Relaxed structures: Pd(111) on SiO2(111) (α-cristobalite structure)

The metal film is strained to fit the substrate, and the learned potential PET-MAD placed it. DFT then relaxed the substrate's upper half and the film's two nearest planes, with the rest of the film rigid.

The substrate's slab alone (64 O and 32 Si atoms), relaxed in r2SCAN+rVV10:
96
Lattice="6.9253 0 0 0 15.1651 0 0 0 31.8312" pbc="T T F"
O 4.514 3.784 5.529
O 6.15 6.009 5.5
O 1.052 11.367 5.529
O 2.687 13.591 5.5
Si 4.799 5.378 5.773
Si 1.336 12.96 5.773
O 5.914 1.303 6.311
O 3.511 6.261 6.253
O 2.451 8.885 6.311
O 0.048 13.843 6.253
Si 4.87 2.553 6.587
Si 1.407 10.136 6.587
O 3.436 1.875 6.882
O 6.899 9.458 6.882
Si 6.654 0.058 7.119
Si 3.191 7.641 7.119
O 1.179 0.565 7.672
O 4.642 8.147 7.672
O 1.288 3.142 7.767
O 5.54 3.483 7.755
O 4.75 10.724 7.767
O 2.077 11.066 7.755
Si 2.195 1.812 7.913
Si 5.657 9.394 7.913
O 2.214 7.22 8.347
O 5.677 14.803 8.347
Si 0.019 3.789 8.517
Si 3.481 11.372 8.517
O 0.3 5.366 8.651
O 3.763 12.949 8.651
O 2.909 1.812 9.36
Si 1.39 6.3 9.413
O 6.372 9.394 9.36
Si 4.853 13.882 9.413
O 6.722 3.077 9.959
O 3.259 10.66 9.959
O 2.387 5.367 10.265
O 5.85 12.949 10.265
O 0.516 7.231 10.412
O 3.979 14.813 10.412
Si 3.456 1.141 10.718
Si 6.918 8.723 10.718
O 4.715 4.555 10.861
O 1.253 12.137 10.861
Si 5.622 3.244 11.119
Si 2.159 10.826 11.119
O 4.715 1.932 11.377
O 1.253 9.515 11.377
Si 3.463 5.339 11.508
Si 0 12.921 11.508
O 2.287 1.164 11.8
O 5.75 8.747 11.8
O 4.037 6.788 11.879
O 0.574 14.37 11.879
O 6.459 3.417 12.506
O 2.997 11 12.506
Si 1.492 0.171 12.78
O 2.614 4.766 12.754
Si 4.955 7.754 12.78
O 6.077 12.348 12.754
O 0.463 1.091 13.596
O 3.926 8.673 13.596
O 5.988 6.953 13.717
O 2.526 14.535 13.717
Si 0.001 2.612 13.821
Si 3.464 10.195 13.821
Si 2.067 4.79 14.292
Si 5.53 12.372 14.292
O 1.197 3.441 14.521
O 4.66 11.023 14.521
O 5.65 2.414 14.792
O 1.221 6.073 14.797
O 2.187 9.996 14.792
O 4.684 13.656 14.797
O 3.479 4.674 15.104
O 0.016 12.257 15.104
Si 6.627 6.8 15.224
Si 3.165 14.382 15.224
O 3.947 0.614 15.828
O 0.484 8.196 15.828
O 5.99 5.356 15.923
O 2.527 12.939 15.924
O 1.664 0.118 15.954
O 5.127 7.7 15.954
Si 5.033 1.751 16.117
Si 1.57 9.334 16.117
Si 4.554 4.687 16.299
Si 1.092 12.27 16.299
Si 3.843 7.342 16.724
Si 0.38 14.925 16.723
O 4.636 3.155 16.928
O 1.173 10.738 16.928
O 6.205 0.872 16.973
O 2.742 8.455 16.973
O 3.793 5.852 17.315
O 0.331 13.434 17.315

The strained film alone (68 Pd atoms), relaxed in r2SCAN+rVV10:
68
Lattice="6.9253 0 0 0 15.1651 0 0 0 31.8312" pbc="T T F"
Pd 6.203 0.016 19.227
Pd 1.722 0.908 19.227
Pd 4.166 1.8 19.227
Pd 6.611 2.693 19.227
Pd 2.129 3.585 19.227
Pd 4.574 4.477 19.227
Pd 0.093 5.369 19.227
Pd 2.537 6.261 19.227
Pd 4.981 7.153 19.227
Pd 0.5 8.045 19.227
Pd 2.944 8.937 19.227
Pd 5.388 9.829 19.227
Pd 0.907 10.721 19.227
Pd 3.352 11.613 19.227
Pd 5.796 12.505 19.227
Pd 1.315 13.397 19.227
Pd 3.759 14.289 19.227
Pd 3.241 0.536 21.563
Pd 5.685 1.428 21.563
Pd 1.204 2.32 21.563
Pd 3.648 3.212 21.563
Pd 6.092 4.105 21.563
Pd 1.611 4.997 21.563
Pd 4.055 5.889 21.563
Pd 6.5 6.781 21.563
Pd 2.019 7.673 21.563
Pd 4.463 8.565 21.563
Pd 6.907 9.457 21.563
Pd 2.426 10.349 21.563
Pd 4.87 11.241 21.563
Pd 0.389 12.133 21.563
Pd 2.833 13.025 21.563
Pd 5.278 13.917 21.563
Pd 0.796 14.809 21.563
Pd 4.756 0.183 23.876
Pd 0.275 1.075 23.876
Pd 2.719 1.967 23.876
Pd 5.163 2.859 23.876
Pd 0.682 3.751 23.876
Pd 3.126 4.643 23.876
Pd 5.57 5.535 23.876
Pd 1.089 6.427 23.876
Pd 3.534 7.319 23.876
Pd 5.978 8.211 23.876
Pd 1.497 9.103 23.876
Pd 3.941 9.995 23.876
Pd 6.385 10.888 23.876
Pd 1.904 11.78 23.876
Pd 4.348 12.672 23.876
Pd 6.793 13.564 23.876
Pd 2.311 14.456 23.876
Pd 1.768 0.777 26.123
Pd 4.212 1.669 26.123
Pd 6.657 2.562 26.123
Pd 2.176 3.454 26.123
Pd 4.62 4.346 26.123
Pd 0.139 5.238 26.123
Pd 2.583 6.13 26.123
Pd 5.027 7.022 26.123
Pd 0.546 7.914 26.123
Pd 2.99 8.806 26.123
Pd 5.435 9.698 26.123
Pd 0.953 10.59 26.123
Pd 3.398 11.482 26.123
Pd 5.842 12.374 26.123
Pd 1.361 13.266 26.123
Pd 3.805 14.158 26.123
Pd 6.249 15.05 26.123
